Relaxed structures from a DFT study of these cases:
- tetrakis(dimethylamido)molybdenum adsorbed on a full inhibitor layer of aniline (bound by aniline → C6H6N* + ½ H2; 2.6 per nm²) on bare Mo(110)
- the reaction [C6H5N]H* + Mo(NMe2)4 → [C6H5N]Mo(NMe2)3* + HNMe2 (Mo(NMe2)4 = tetrakis(dimethylamido)molybdenum) at a full inhibitor layer of aniline (bound by aniline → C6H6N* + ½ H2; 2.6 per nm²) on bare Mo(110)
- the reaction Mo(NMe2)4 → C8H23MoN4* + H* (by C-H scission; Mo(NMe2)4 = tetrakis(dimethylamido)molybdenum) at a full inhibitor layer of aniline (bound by aniline → C6H6N* + ½ H2; 2.6 per nm²) on bare Mo(110)
- the reaction Mo(NMe2)4 → Mo(NMe2)3* + NMe2* (Mo(NMe2)4 = tetrakis(dimethylamido)molybdenum) at a full inhibitor layer of aniline (bound by aniline → C6H6N* + ½ H2; 2.6 per nm²) on bare Mo(110)
- tetrakis(dimethylamido)molybdenum adsorbed on a full inhibitor layer of aniline (bound by aniline → C6H6N* + ½ H2; 2.6 per nm²), less one molecule per cell, on bare Mo(110)
- the reaction [C6H5N]H* + Mo(NMe2)4 → [C6H5N]Mo(NMe2)3* + HNMe2 (Mo(NMe2)4 = tetrakis(dimethylamido)molybdenum) at a full inhibitor layer of aniline (bound by aniline → C6H6N* + ½ H2; 2.6 per nm²), less one molecule per cell, on bare Mo(110)
- the reaction Mo(NMe2)4 → C8H23MoN4* + H* (by C-H scission; Mo(NMe2)4 = tetrakis(dimethylamido)molybdenum) at a full inhibitor layer of aniline (bound by aniline → C6H6N* + ½ H2; 2.6 per nm²), less one molecule per cell, on bare Mo(110)
- the reaction Mo(NMe2)4 → Mo(NMe2)3* + NMe2* (Mo(NMe2)4 = tetrakis(dimethylamido)molybdenum) at a full inhibitor layer of aniline (bound by aniline → C6H6N* + ½ H2; 2.6 per nm²), less one molecule per cell, on bare Mo(110)

They can include metastable forms and reference structures, such as a clean host or a free molecule. Learned potentials proposed many of the starting structures, and made any amorphous part.

A slab (C26H42Mo89N7), relaxed in r2SCAN+rVV10 with the first 44 atoms held:
164
Lattice="12.9631 0 0 -6.1003 11.8623 0 0 0 27.5" pbc="T T F"
Mo 6.482 0 6
Mo 9.15 0.539 6
Mo 11.819 1.078 6
Mo 1.525 1.618 6
Mo 4.194 2.157 6
Mo 6.863 2.696 6
Mo 9.532 3.235 6
Mo -0.762 3.774 6
Mo 1.906 4.314 6
Mo 4.575 4.853 6
Mo 7.244 5.392 6
Mo -3.05 5.931 6
Mo -0.381 6.47 6
Mo 2.288 7.01 6
Mo 4.957 7.549 6
Mo 7.625 8.088 6
Mo -2.669 8.627 6
Mo 0 9.166 6
Mo 2.669 9.706 6
Mo 5.338 10.245 6
Mo -4.957 10.784 6
Mo -2.288 11.323 6
Mo 0 0 8.223
Mo 2.669 0.539 8.223
Mo 5.338 1.078 8.223
Mo 8.007 1.618 8.223
Mo 10.676 2.157 8.223
Mo 0.381 2.696 8.223
Mo 3.05 3.235 8.223
Mo 5.719 3.774 8.223
Mo 8.388 4.314 8.223
Mo -1.906 4.853 8.223
Mo 0.763 5.392 8.223
Mo 3.431 5.931 8.223
Mo 6.1 6.47 8.223
Mo 8.769 7.01 8.223
Mo -1.525 7.549 8.223
Mo 1.144 8.088 8.223
Mo 3.813 8.627 8.223
Mo 6.482 9.166 8.223
Mo -3.813 9.706 8.223
Mo -1.144 10.245 8.223
Mo 1.525 10.784 8.223
Mo 4.194 11.323 8.223
Mo 11.827 1.064 10.422
Mo 1.541 1.573 10.396
Mo 6.872 2.699 10.428
Mo 9.545 3.227 10.447
Mo -0.785 3.802 10.436
Mo 4.574 4.86 10.432
Mo 7.239 5.39 10.444
Mo 9.893 5.946 10.43
Mo 4.949 7.525 10.381
Mo -4.94 10.77 10.434
Mo 6.462 0.026 10.488
Mo 9.164 0.535 10.508
Mo 4.192 2.167 10.459
Mo 1.92 4.325 10.47
Mo -0.368 6.486 10.498
Mo 2.275 7.019 10.46
Mo 7.632 8.094 10.477
Mo -2.668 8.624 10.503
Mo -0.012 9.183 10.466
Mo 2.622 9.722 10.488
Mo 5.342 10.249 10.461
Mo -2.284 11.324 10.455
Mo 2.679 0.5 12.545
Mo 0.49 2.665 12.479
Mo 3.918 8.597 12.505
Mo 6.47 9.197 12.548
Mo 3.028 3.277 12.579
Mo 5.641 3.776 12.616
Mo 8.448 4.333 12.577
Mo -1.857 4.855 12.6
Mo 6.119 6.454 12.587
Mo -1.504 7.565 12.624
Mo 5.357 1.039 12.655
Mo 8.013 1.704 12.719
Mo 10.777 2.114 12.71
Mo 0.726 5.431 12.724
Mo 3.401 5.946 12.703
Mo 8.676 7.006 12.708
Mo -3.75 9.647 12.688
Mo 1.535 10.756 12.666
Mo 4.178 11.39 12.703
Mo 6.864 11.827 12.658
Mo -1.094 10.239 12.767
Mo 1.043 8.084 12.853
N -0.622 4.576 14.33
N 7.434 5.759 14.273
N 2.942 10.551 14.292
C -0.515 3.161 14.502
C 7.114 4.361 14.47
N -4.175 8.412 14.456
C 3.033 9.136 14.514
C 0.971 1.18 14.552
C 0.843 2.637 14.601
C 6.514 1.588 14.718
C 8.193 3.397 14.695
C 4.407 7.096 14.715
C 4.329 8.554 14.684
H 6.932 9.404 14.674
C -0.144 0.32 14.849
H 1.958 0.816 14.837
C 11.489 0.9 14.833
C 11.301 2.334 14.845
C 5.452 2.578 14.781
C 5.767 3.97 14.798
C 1.945 6.878 14.768
C 1.827 8.358 14.828
C 7.889 2.002 14.902
C 3.257 6.27 14.899
H -2.219 7.847 14.904
H 5.359 6.688 15.044
H -2.324 11.771 14.993
H 6.286 0.587 15.059
H 1.601 3.235 15.111
H 9.116 3.795 15.101
H 7.731 6.192 15.149
H 5.117 9.148 15.127
H 2.638 11.086 15.102
H 4.493 2.279 15.192
H -0.732 5.073 15.204
C 7.622 8.764 15.245
H 10.712 0.302 15.301
H 5.096 4.677 15.257
H 1.153 6.345 15.284
H 10.503 2.757 15.445
C -3.214 7.838 15.371
H 6.886 11.28 15.421
H 8.55 1.401 15.517
H 3.333 5.339 15.451
Mo -0.204 9.531 15.515
H -3.465 6.797 15.628
H 7.063 7.906 15.643
H -1.406 6.45 15.804
H 1.426 8.642 15.841
H -3.672 11.151 15.987
C -2.611 11.445 15.997
H 7.918 9.382 16.107
H -3.133 8.408 16.299
N -1.797 10.334 16.413
N 1.015 10.75 16.642
H 3.568 0.435 16.695
C -0.949 6.641 16.765
N -0.354 7.952 16.801
H 2.821 9.608 16.796
H -0.199 5.858 16.973
H 5.627 0.351 17.056
H 2.998 11.338 17.127
C 2.324 10.472 17.229
C 6.59 0.007 17.415
H 7.28 0.861 17.38
H -1.73 6.524 17.535
H 1.473 7.608 17.845
C -2.169 10.021 17.786
H -3.26 10.071 17.901
C 0.465 8.028 18.005
H -1.824 9.029 18.066
H 2.235 10.295 18.312
H 0.573 9.051 18.356
H -1.748 10.749 18.492
H 0.39 11.592 18.477
H 0.003 7.446 18.813

A slab (C26H42Mo89N7), relaxed in r2SCAN+rVV10 with the first 44 atoms held:
164
Lattice="12.9631 0 0 -6.1003 11.8623 0 0 0 27.5" pbc="T T F"
Mo 6.482 0 6
Mo 9.15 0.539 6
Mo 11.819 1.078 6
Mo 1.525 1.618 6
Mo 4.194 2.157 6
Mo 6.863 2.696 6
Mo 9.532 3.235 6
Mo -0.762 3.774 6
Mo 1.906 4.314 6
Mo 4.575 4.853 6
Mo 7.244 5.392 6
Mo -3.05 5.931 6
Mo -0.381 6.47 6
Mo 2.288 7.01 6
Mo 4.957 7.549 6
Mo 7.625 8.088 6
Mo -2.669 8.627 6
Mo 0 9.166 6
Mo 2.669 9.706 6
Mo 5.338 10.245 6
Mo -4.957 10.784 6
Mo -2.288 11.323 6
Mo 0 0 8.223
Mo 2.669 0.539 8.223
Mo 5.338 1.078 8.223
Mo 8.007 1.618 8.223
Mo 10.676 2.157 8.223
Mo 0.381 2.696 8.223
Mo 3.05 3.235 8.223
Mo 5.719 3.774 8.223
Mo 8.388 4.314 8.223
Mo -1.906 4.853 8.223
Mo 0.763 5.392 8.223
Mo 3.431 5.931 8.223
Mo 6.1 6.47 8.223
Mo 8.769 7.01 8.223
Mo -1.525 7.549 8.223
Mo 1.144 8.088 8.223
Mo 3.813 8.627 8.223
Mo 6.482 9.166 8.223
Mo -3.813 9.706 8.223
Mo -1.144 10.245 8.223
Mo 1.525 10.784 8.223
Mo 4.194 11.323 8.223
Mo 11.821 1.062 10.438
Mo 1.535 1.573 10.403
Mo 6.865 2.691 10.422
Mo 9.543 3.231 10.442
Mo -0.781 3.794 10.444
Mo 4.576 4.859 10.419
Mo 7.238 5.408 10.441
Mo 9.897 5.946 10.422
Mo 2.284 7.003 10.447
Mo 4.949 7.536 10.376
Mo 0 9.183 10.437
Mo -4.934 10.776 10.438
Mo 6.454 0.026 10.489
Mo 9.166 0.534 10.516
Mo 4.185 2.163 10.467
Mo 1.915 4.31 10.472
Mo -0.365 6.477 10.496
Mo 7.636 8.099 10.478
Mo -2.666 8.624 10.514
Mo 2.639 9.73 10.46
Mo 5.344 10.253 10.467
Mo -2.285 11.321 10.48
Mo 0.49 2.675 12.517
Mo 8.472 4.314 12.527
Mo 3.932 8.596 12.546
Mo 6.492 9.2 12.548
Mo 2.674 0.496 12.577
Mo 3.029 3.269 12.567
Mo 5.651 3.799 12.6
Mo -1.864 4.85 12.602
Mo 3.418 5.945 12.639
Mo 6.123 6.471 12.578
Mo -1.53 7.593 12.562
Mo 1.516 10.768 12.639
Mo 5.358 1.05 12.709
Mo 7.999 1.713 12.717
Mo 10.767 2.121 12.713
Mo 1.186 8.081 12.688
Mo -3.765 9.655 12.713
Mo 4.14 11.368 12.746
Mo 6.856 11.841 12.662
Mo 0.702 5.449 12.753
Mo 8.667 6.982 12.769
Mo -1.072 10.285 12.791
N 7.354 5.888 14.306
N -0.692 4.621 14.391
N 2.747 10.581 14.363
C 7.072 4.477 14.452
N -4.131 8.377 14.484
C 0.913 1.204 14.581
C -0.581 3.198 14.554
C 2.749 9.162 14.552
C 6.498 1.685 14.703
C 0.772 2.664 14.651
C 5.42 2.667 14.733
C 8.156 3.519 14.675
C 4.156 7.118 14.733
C 4.058 8.569 14.718
H 6.74 8.697 14.748
C 11.426 0.92 14.832
C 5.728 4.062 14.773
C 1.69 6.923 14.814
H -2.112 7.882 14.838
C 1.577 8.362 14.829
C 12.757 0.337 14.851
H 1.91 0.834 14.85
C 7.872 2.12 14.886
C 11.238 2.356 14.861
C 3 6.288 14.87
H 4.46 2.353 15.121
H 9.081 3.929 15.068
H 5.104 6.725 15.086
H 0.637 8.82 15.138
H 6.285 0.759 15.245
H 1.533 3.259 15.157
H 5.031 4.762 15.206
H -0.927 5.121 15.249
H 7.403 6.348 15.213
H 4.804 9.173 15.224
H 2.407 11.107 15.173
H 10.64 0.317 15.284
H 0.882 6.359 15.267
C 7.675 8.649 15.329
H 10.41 2.772 15.422
H 3.081 5.351 15.412
C -3.079 7.881 15.361
H 6.812 11.272 15.387
H 8.522 1.532 15.524
H -3.295 6.855 15.701
H -3.432 10.546 15.685
H 7.783 9.586 15.882
Mo -0.546 10.715 15.928
H -0.635 7.504 16.081
H 7.513 7.869 16.09
H -2.94 8.517 16.24
N -2.008 11.823 16.541
C -3.288 11.129 16.598
H -4.116 11.84 16.672
N 1.164 11.219 16.85
H 3.236 1.818 17.033
H 1.928 9.237 16.962
C -0.658 7.839 17.113
H 6.914 1.411 17.22
H 4.993 1.727 17.244
N -0.897 9.266 17.195
C 4.068 1.168 17.34
H 3.117 10.506 17.273
C 2.066 10.214 17.416
H -3.34 10.459 17.467
H -1.447 7.285 17.641
H 0.3 7.569 17.58
C 7.352 0.539 17.696
H 8.405 0.775 17.903
H 3.913 0.934 18.405
H 1.907 10.119 18.498
C -1.053 9.634 18.6
H 6.862 0.382 18.67
H -1.228 10.704 18.707
H -1.898 9.095 19.048
H -0.161 9.374 19.184

A slab (C18H18Mo88N3), relaxed in r2SCAN+rVV10 with the first 44 atoms held:
127
Lattice="12.9631 0 0 -6.1003 11.8623 0 0 0 22.5" pbc="T T F"
Mo 6.482 0 6
Mo 9.15 0.539 6
Mo 11.819 1.078 6
Mo 1.525 1.618 6
Mo 4.194 2.157 6
Mo 6.863 2.696 6
Mo 9.532 3.235 6
Mo -0.762 3.774 6
Mo 1.906 4.314 6
Mo 4.575 4.853 6
Mo 7.244 5.392 6
Mo -3.05 5.931 6
Mo -0.381 6.47 6
Mo 2.288 7.01 6
Mo 4.957 7.549 6
Mo 7.625 8.088 6
Mo -2.669 8.627 6
Mo 0 9.166 6
Mo 2.669 9.706 6
Mo 5.338 10.245 6
Mo -4.957 10.784 6
Mo -2.288 11.323 6
Mo 0 0 8.223
Mo 2.669 0.539 8.223
Mo 5.338 1.078 8.223
Mo 8.007 1.618 8.223
Mo 10.676 2.157 8.223
Mo 0.381 2.696 8.223
Mo 3.05 3.235 8.223
Mo 5.719 3.774 8.223
Mo 8.388 4.314 8.223
Mo -1.906 4.853 8.223
Mo 0.763 5.392 8.223
Mo 3.431 5.931 8.223
Mo 6.1 6.47 8.223
Mo 8.769 7.01 8.223
Mo -1.525 7.549 8.223
Mo 1.144 8.088 8.223
Mo 3.813 8.627 8.223
Mo 6.482 9.166 8.223
Mo -3.813 9.706 8.223
Mo -1.144 10.245 8.223
Mo 1.525 10.784 8.223
Mo 4.194 11.323 8.223
Mo 11.819 1.054 10.44
Mo 1.538 1.567 10.403
Mo 6.877 2.701 10.433
Mo 4.576 4.863 10.427
Mo 9.889 5.952 10.434
Mo 4.942 7.542 10.39
Mo -0.004 9.188 10.443
Mo -4.946 10.757 10.441
Mo 6.482 0.045 10.465
Mo 9.173 0.541 10.521
Mo 4.194 2.168 10.467
Mo 9.549 3.23 10.455
Mo -0.778 3.798 10.451
Mo 1.915 4.307 10.471
Mo 7.224 5.402 10.46
Mo -0.362 6.471 10.495
Mo 2.281 7.003 10.453
Mo 7.608 8.08 10.466
Mo -2.675 8.61 10.467
Mo 2.639 9.728 10.473
Mo 5.329 10.242 10.473
Mo -2.263 11.324 10.47
Mo 0.491 2.664 12.495
Mo 2.679 0.536 12.571
Mo 3.014 3.277 12.576
Mo 5.637 3.786 12.618
Mo 8.465 4.308 12.577
Mo -1.839 4.856 12.642
Mo 3.415 5.957 12.622
Mo 6.152 6.493 12.613
Mo -1.585 7.566 12.571
Mo 3.915 8.58 12.593
Mo 6.523 9.16 12.601
Mo -3.855 9.649 12.578
Mo -1.128 10.262 12.569
Mo 1.521 10.778 12.616
Mo 5.342 1.076 12.684
Mo 8.009 1.712 12.731
Mo 10.787 2.118 12.722
Mo 8.773 6.947 12.683
Mo 1.131 8.114 12.715
Mo 6.859 11.803 12.677
Mo 0.727 5.483 12.802
Mo 4.135 11.346 12.756
N 7.402 5.819 14.298
N -0.625 4.564 14.4
N 2.685 10.612 14.397
C -0.519 3.138 14.546
C 7.096 4.41 14.491
C 0.97 1.127 14.602
C 0.835 2.591 14.632
C 2.648 9.191 14.595
C 8.174 3.443 14.709
C 3.938 7.075 14.748
C 11.48 0.865 14.823
C 6.522 1.598 14.8
C 5.454 2.583 14.795
C 5.747 3.99 14.797
C 3.925 8.533 14.763
C 12.807 0.278 14.872
H 1.955 0.739 14.907
C 7.889 2.044 14.934
C 11.292 2.305 14.859
C 2.721 6.315 14.862
C 1.446 7.032 14.879
C 1.427 8.476 14.89
H 1.595 3.185 15.141
H 9.104 3.841 15.1
H 4.848 6.625 15.131
H 6.288 0.615 15.201
H 4.492 2.284 15.196
H 5.048 4.681 15.244
H 7.656 6.294 15.165
H 2.441 11.153 15.225
H 10.69 0.264 15.27
H -0.864 5.05 15.264
H 0.58 9.008 15.306
H 4.717 9.073 15.273
H 2.766 5.371 15.397
H 0.619 6.546 15.381
H 6.857 11.197 15.383
H 8.577 1.468 15.543
H 10.493 2.719 15.463

A slab (C26H42Mo89N7), relaxed in r2SCAN+rVV10 with the first 44 atoms held:
164
Lattice="12.9631 0 0 -6.1003 11.8623 0 0 0 27.5" pbc="T T F"
Mo 6.482 0 6
Mo 9.15 0.539 6
Mo 11.819 1.078 6
Mo 1.525 1.618 6
Mo 4.194 2.157 6
Mo 6.863 2.696 6
Mo 9.532 3.235 6
Mo -0.762 3.774 6
Mo 1.906 4.314 6
Mo 4.575 4.853 6
Mo 7.244 5.392 6
Mo -3.05 5.931 6
Mo -0.381 6.47 6
Mo 2.288 7.01 6
Mo 4.957 7.549 6
Mo 7.625 8.088 6
Mo -2.669 8.627 6
Mo 0 9.166 6
Mo 2.669 9.706 6
Mo 5.338 10.245 6
Mo -4.957 10.784 6
Mo -2.288 11.323 6
Mo 0 0 8.223
Mo 2.669 0.539 8.223
Mo 5.338 1.078 8.223
Mo 8.007 1.618 8.223
Mo 10.676 2.157 8.223
Mo 0.381 2.696 8.223
Mo 3.05 3.235 8.223
Mo 5.719 3.774 8.223
Mo 8.388 4.314 8.223
Mo -1.906 4.853 8.223
Mo 0.763 5.392 8.223
Mo 3.431 5.931 8.223
Mo 6.1 6.47 8.223
Mo 8.769 7.01 8.223
Mo -1.525 7.549 8.223
Mo 1.144 8.088 8.223
Mo 3.813 8.627 8.223
Mo 6.482 9.166 8.223
Mo -3.813 9.706 8.223
Mo -1.144 10.245 8.223
Mo 1.525 10.784 8.223
Mo 4.194 11.323 8.223
Mo 11.81 1.056 10.44
Mo 1.534 1.566 10.405
Mo 6.874 2.703 10.433
Mo -0.786 3.797 10.45
Mo 4.577 4.861 10.434
Mo 9.883 5.948 10.446
Mo 2.286 7.003 10.449
Mo 4.951 7.537 10.387
Mo 0.003 9.191 10.436
Mo -4.956 10.772 10.412
Mo 6.475 0.037 10.461
Mo 9.165 0.538 10.517
Mo 4.188 2.168 10.458
Mo 9.541 3.23 10.46
Mo 1.91 4.309 10.47
Mo 7.221 5.397 10.458
Mo -0.361 6.477 10.5
Mo 7.623 8.096 10.478
Mo -2.659 8.612 10.463
Mo 2.643 9.725 10.474
Mo 5.332 10.238 10.478
Mo -2.285 11.308 10.475
Mo 0.469 2.672 12.481
Mo 2.664 0.537 12.551
Mo 2.999 3.271 12.578
Mo 5.618 3.774 12.623
Mo 8.418 4.293 12.596
Mo 3.422 5.956 12.62
Mo 6.164 6.48 12.63
Mo -1.538 7.578 12.57
Mo 3.922 8.571 12.601
Mo 6.517 9.16 12.582
Mo -1.136 10.265 12.577
Mo 1.528 10.771 12.615
Mo 5.333 1.083 12.674
Mo 7.996 1.691 12.733
Mo 10.76 2.114 12.722
Mo -1.825 4.833 12.666
Mo 8.774 6.946 12.653
Mo 1.137 8.11 12.716
Mo -3.824 9.644 12.724
Mo 6.844 11.811 12.656
Mo 0.758 5.475 12.794
Mo 4.136 11.344 12.759
H -2.575 6.419 13.696
N 7.433 5.746 14.305
N -0.542 4.541 14.389
N 2.682 10.606 14.402
C 7.092 4.351 14.514
C 0.983 1.078 14.589
C 0.885 2.545 14.623
C -0.45 3.119 14.556
C 2.651 9.185 14.597
C 8.15 3.36 14.707
C 3.95 7.073 14.74
C 11.483 0.876 14.828
C 6.465 1.548 14.792
C 5.416 2.554 14.798
C 5.733 3.959 14.805
C 3.933 8.533 14.767
C 12.796 0.263 14.861
H 1.96 0.67 14.891
C 7.845 1.964 14.928
C 11.329 2.318 14.855
C 2.735 6.305 14.862
C 1.459 7.02 14.883
C 1.434 8.464 14.893
H -1.205 10.315 14.909
C -3.916 9.463 14.975
H 1.679 3.124 15.1
H 9.092 3.72 15.093
H 7.857 6.18 15.136
H 4.865 6.625 15.117
H 6.215 0.568 15.19
H 4.447 2.271 15.197
H -0.764 5.036 15.25
H 8.338 8.639 15.178
H -4.436 10.396 15.24
H 2.423 11.146 15.228
H 10.685 0.29 15.281
H 5.048 4.661 15.258
H 0.586 8.99 15.314
H 4.718 9.076 15.285
H 2.785 5.365 15.403
H 0.634 6.533 15.389
H 6.812 11.169 15.354
H 10.553 2.75 15.48
H 8.518 1.387 15.553
C -1.812 10.358 15.847
H 10.061 5.099 15.891
N -2.778 9.303 15.882
H -2.271 11.36 15.86
H -1.979 6.551 16.227
C -2.708 5.854 16.661
H -1.115 10.269 16.685
N 9.042 6.577 17.017
H 6.573 8.653 17.023
H 7.787 4.885 17.179
H 6.322 10.39 17.318
H -2.25 5.355 17.53
Mo -3.471 8.441 17.454
C 8.11 5.756 17.768
H -0.538 8.191 17.769
C 6.69 9.452 17.76
H 7.223 6.339 18.021
N -4.883 9.558 18.166
H -4.906 11.663 18.432
H 6.044 9.22 18.619
H 8.553 5.371 18.7
C -0.825 8.152 18.822
N -2.263 8.316 18.959
C -4.652 10.744 18.979
H -0.484 7.194 19.238
H -3.604 10.796 19.279
H -0.285 8.949 19.353
H -5.269 10.723 19.888
C -2.689 8.15 20.34
H -3.771 8.265 20.417
H -2.413 7.162 20.734
H -2.215 8.902 20.987

A slab (C26H42Mo89N7), relaxed in r2SCAN+rVV10 with the first 44 atoms held:
164
Lattice="12.9631 0 0 -6.1003 11.8623 0 0 0 27.5" pbc="T T F"
Mo 6.482 0 6
Mo 9.15 0.539 6
Mo 11.819 1.078 6
Mo 1.525 1.618 6
Mo 4.194 2.157 6
Mo 6.863 2.696 6
Mo 9.532 3.235 6
Mo -0.762 3.774 6
Mo 1.906 4.314 6
Mo 4.575 4.853 6
Mo 7.244 5.392 6
Mo -3.05 5.931 6
Mo -0.381 6.47 6
Mo 2.288 7.01 6
Mo 4.957 7.549 6
Mo 7.625 8.088 6
Mo -2.669 8.627 6
Mo 0 9.166 6
Mo 2.669 9.706 6
Mo 5.338 10.245 6
Mo -4.957 10.784 6
Mo -2.288 11.323 6
Mo 0 0 8.223
Mo 2.669 0.539 8.223
Mo 5.338 1.078 8.223
Mo 8.007 1.618 8.223
Mo 10.676 2.157 8.223
Mo 0.381 2.696 8.223
Mo 3.05 3.235 8.223
Mo 5.719 3.774 8.223
Mo 8.388 4.314 8.223
Mo -1.906 4.853 8.223
Mo 0.763 5.392 8.223
Mo 3.431 5.931 8.223
Mo 6.1 6.47 8.223
Mo 8.769 7.01 8.223
Mo -1.525 7.549 8.223
Mo 1.144 8.088 8.223
Mo 3.813 8.627 8.223
Mo 6.482 9.166 8.223
Mo -3.813 9.706 8.223
Mo -1.144 10.245 8.223
Mo 1.525 10.784 8.223
Mo 4.194 11.323 8.223
Mo 11.816 1.056 10.438
Mo 1.539 1.567 10.406
Mo 6.873 2.7 10.423
Mo 9.545 3.232 10.45
Mo -0.778 3.788 10.441
Mo 4.576 4.861 10.428
Mo 9.896 5.944 10.436
Mo 4.943 7.535 10.381
Mo -0.005 9.193 10.436
Mo -4.942 10.771 10.433
Mo 6.479 0.046 10.464
Mo 9.169 0.537 10.52
Mo 4.191 2.167 10.466
Mo 1.913 4.313 10.468
Mo 7.234 5.411 10.467
Mo -0.363 6.475 10.51
Mo 2.281 7.004 10.451
Mo 7.613 8.081 10.48
Mo -2.68 8.597 10.481
Mo 2.639 9.729 10.471
Mo 5.334 10.238 10.475
Mo -2.272 11.322 10.469
Mo 0.479 2.681 12.49
Mo 8.455 4.282 12.535
Mo 2.673 0.546 12.582
Mo 3.01 3.274 12.576
Mo 5.632 3.779 12.625
Mo -1.842 4.82 12.64
Mo 3.411 5.957 12.627
Mo 6.146 6.468 12.626
Mo -1.546 7.596 12.577
Mo 3.911 8.577 12.594
Mo 6.472 9.165 12.557
Mo -3.826 9.669 12.621
Mo -1.124 10.283 12.57
Mo 1.526 10.777 12.619
Mo 5.347 1.086 12.689
Mo 8.008 1.711 12.732
Mo 10.78 2.111 12.721
Mo 1.148 8.118 12.712
Mo 6.864 11.82 12.655
Mo 0.731 5.469 12.789
Mo 4.133 11.346 12.756
Mo 8.71 7.024 12.853
H -2.588 6.346 13.656
N -0.611 4.55 14.401
N 7.308 5.869 14.375
N 2.691 10.611 14.403
C 7.06 4.443 14.488
C 0.994 1.115 14.574
C 0.856 2.581 14.629
C -0.495 3.127 14.561
C 2.667 9.189 14.598
H -4.161 9.599 14.61
C 8.159 3.481 14.666
C -4.2 8.447 14.705
C 11.502 0.851 14.829
C 6.544 1.6 14.81
C 5.459 2.564 14.803
C 5.728 3.977 14.808
C 3.974 7.083 14.756
C 3.949 8.54 14.763
C -0.133 0.266 14.851
H 1.983 0.725 14.874
C 7.902 2.077 14.924
C 11.313 2.291 14.862
C 2.77 6.308 14.872
C 1.487 7.013 14.866
H -1.446 7.795 14.9
C 1.451 8.46 14.884
H 9.096 3.888 15.033
H 1.628 3.172 15.125
H 4.894 6.64 15.127
H 7.725 8.305 15.061
H 6.333 0.615 15.217
H 4.5 2.248 15.202
H 5.009 4.656 15.244
H 2.441 11.151 15.231
H 10.714 0.245 15.273
H -0.867 5.043 15.257
H 7.323 6.324 15.294
H 0.61 8.99 15.314
H 4.743 9.094 15.257
H -1.815 9.502 15.265
H 6.889 11.167 15.323
H 2.819 5.368 15.413
H 0.661 6.515 15.361
H 8.606 1.527 15.541
H 10.504 2.709 15.454
C -1.943 8.469 15.642
N -3.32 8.127 15.823
H -1.394 8.361 16.581
H 7.619 4.494 17.041
H 9.164 5.345 16.977
H 6.038 9.44 17.346
H 6.462 11.164 17.39
C 8.229 5.256 17.541
N 7.539 6.541 17.582
Mo 8.752 8.074 17.553
H -4.195 11.782 17.564
H 5.594 5.751 17.722
N -4.94 9.828 17.898
C 6.62 10.195 17.88
H -1.596 6.745 18.111
C 6.264 6.436 18.262
H 5.779 7.411 18.313
H -3.036 10.634 18.271
C -4.083 10.946 18.267
H 8.466 4.891 18.551
H 6.218 10.274 18.901
C -1.859 7.057 19.123
N -3.09 7.821 19.109
H 6.373 6.046 19.286
H -4.329 11.32 19.272
H -1.026 7.651 19.525
H -1.949 6.154 19.744
H -4.473 8.707 20.419
C -3.545 8.135 20.457
H -2.794 8.735 20.989
H 9.243 7.227 21.05
